Relaxed surfaces of InFSb2Ra2 (P42/mcm)

Miller indices refer to the conventional cell with roughly a = 7.6 Å, c = 7.2 Å. A slab's termination, or an adsorbate's site, needn't be the most stable one. Unless it was free, the lattice is the bulk crystal's, which may come from another functional.

A (100) slab (4 F, 4 In, 8 Ra and 8 Sb atoms), relaxed in r2SCAN+rVV10:
24
Lattice="7.2255 0 0 0 7.5613 0 0 0 31.0427" pbc="T T F"
F 5.419 3.781 8.229
Ra 3.778 2.366 9.504
Ra 7.06 5.195 9.504
Sb 0.066 1.543 10.136
Sb 3.547 6.018 10.136
In 1.806 0 11.747
In 5.419 0 11.732
Sb 3.632 1.578 13.301
Sb 7.206 5.983 13.301
Ra 0.003 2.31 14.055
Ra 3.61 5.251 14.055
F 1.806 3.781 15.508
F 5.419 3.781 15.535
Ra 3.616 2.31 16.988
Ra 7.222 5.251 16.988
Sb 0.019 1.578 17.741
Sb 3.594 5.983 17.741
In 1.806 0 19.311
In 5.419 0 19.296
Sb 3.678 1.543 20.907
Sb 7.16 6.018 20.907
Ra 0.165 2.366 21.539
Ra 3.448 5.195 21.539
F 1.806 3.781 22.814

A (100) slab (4 F, 4 In, 8 Ra and 8 Sb atoms), relaxed in r2SCAN+rVV10 with the first 8 atoms held:
24
Lattice="7.2255 0 0 0 7.5613 0 0 0 29.5753" pbc="T T F"
Sb 3.613 1.564 13.305
Sb 0 5.997 13.305
Ra 0 2.313 14.054
Ra 3.613 5.248 14.054
F 1.806 3.781 15.521
F 5.419 3.781 15.521
Ra 3.613 2.313 16.989
Ra 0 5.248 16.989
F 1.806 3.781 8.052
F 5.419 3.781 8.052
Ra 3.613 2.446 9.123
Ra 0 5.116 9.123
Sb 0 1.569 10.219
Sb 3.613 5.992 10.219
In 1.806 0 11.696
In 5.419 0 11.696
Sb 0 1.577 17.851
Sb 3.613 5.984 17.851
In 1.806 0 19.411
In 5.419 0 19.411
Sb 3.613 1.615 21.108
Sb 0 5.946 21.108
Ra 0 2.303 21.405
Ra 3.613 5.258 21.405

A (211) slab (8 F, 8 In, 16 Ra and 16 Sb atoms), relaxed in r2SCAN+rVV10:
48
Lattice="10.4586 0 0 0.4748 12.8969 0 0 0 26.6395" pbc="T T F"
Sb 9.183 3.677 8.05
In 9.546 0.971 8.164
Sb 4.37 4.234 8.221
F 9.731 7.517 8.173
F 6.962 9.17 8.374
Ra 9.49 10.118 8.463
Ra 4.813 10.731 8.566
Ra 1.266 5.946 8.949
Sb 1.749 12.406 8.881
In 6.696 2.967 9.207
Ra 7.306 6.634 9.184
Sb 7.051 0.091 9.358
In 4.309 5.23 10.834
Ra 3.724 1.578 11.018
Sb 4.152 8.124 10.991
F 4.516 11.728 11.023
Ra 9.557 2.008 11.624
Sb 9.625 8.44 11.584
Sb 6.609 4.05 12.038
Sb 1.861 4.585 12.32
Ra 6.691 10.739 12.343
In 1.734 7.433 12.396
Ra 2.133 11.154 12.382
F 1.485 0.974 12.493
F 9.448 3.057 14.147
In 9.674 9.494 14.243
Ra 9.275 5.773 14.258
Ra 4.717 6.189 14.297
Sb 9.547 12.342 14.319
Sb 4.799 12.878 14.602
Ra 1.376 2.023 15.015
Sb 1.783 8.487 15.056
Ra 7.209 2.452 15.621
F 6.892 5.199 15.617
Sb 7.256 8.803 15.649
In 7.099 11.697 15.806
Sb 3.883 3.94 17.281
In 4.237 1.064 17.432
Ra 4.102 10.293 17.456
Ra 10.142 10.982 17.691
Sb 9.659 4.522 17.758
Ra 6.595 6.196 18.074
Ra 1.918 6.81 18.177
F 4.446 7.758 18.265
Sb 7.039 12.693 18.419
In 1.387 3.06 18.476
F 1.677 9.411 18.467
Sb 1.75 0.354 18.589

A (101) slab (4 F, 4 In, 8 Ra and 8 Sb atoms), relaxed in r2SCAN+rVV10:
24
Lattice="7.5613 0 0 0 10.4586 0 0 0 24.3402" pbc="T T F"
Sb 1.405 3.903 7.973
Sb 1.03 9.029 8.058
In 0.335 6.347 8.224
Ra 4.778 9.16 8.342
F 3.983 1.127 8.51
Ra 5.308 3.382 8.642
Ra 2.153 1.392 10.52
Sb 5.912 6.464 10.475
In 7.54 8.84 10.72
F 3.784 3.572 10.863
Sb 5.894 0.676 11.319
Ra 2.222 5.742 11.253
Sb 1.668 8.833 13.021
Ra 5.339 3.768 13.088
F 3.777 5.937 13.477
In 0.021 0.669 13.62
Ra 5.408 8.117 13.82
Sb 1.649 3.045 13.865
Ra 2.253 6.127 15.698
F 3.578 8.382 15.83
Ra 2.783 0.349 15.998
In 7.226 3.162 16.116
Sb 6.532 0.48 16.282
Sb 6.156 5.606 16.368

A (110) slab (4 F, 4 In, 8 Ra and 8 Sb atoms), relaxed in r2SCAN+rVV10:
24
Lattice="7.2255 0 0 0 10.6933 0 0 0 25.6914" pbc="T T F"
Sb 0 0 7.818
Ra 3.613 5.347 8.286
F 1.482 5.347 9.608
F 5.744 5.347 9.608
In 1.849 0 9.884
In 5.377 0 9.884
Sb 3.613 2.288 10.275
Sb 3.613 8.405 10.275
Ra 0 3.172 10.362
Ra 0 7.522 10.362
Sb 0 0 12.322
Ra 3.613 5.347 12.523
Ra 3.613 0 13.169
Sb 0 5.347 13.369
Ra 0 2.175 15.33
Ra 0 8.518 15.33
Sb 3.613 3.059 15.416
Sb 3.613 7.635 15.416
In 1.849 5.347 15.807
In 5.377 5.347 15.807
F 1.482 0 16.084
F 5.744 0 16.084
Ra 3.613 0 17.405
Sb 0 5.347 17.874
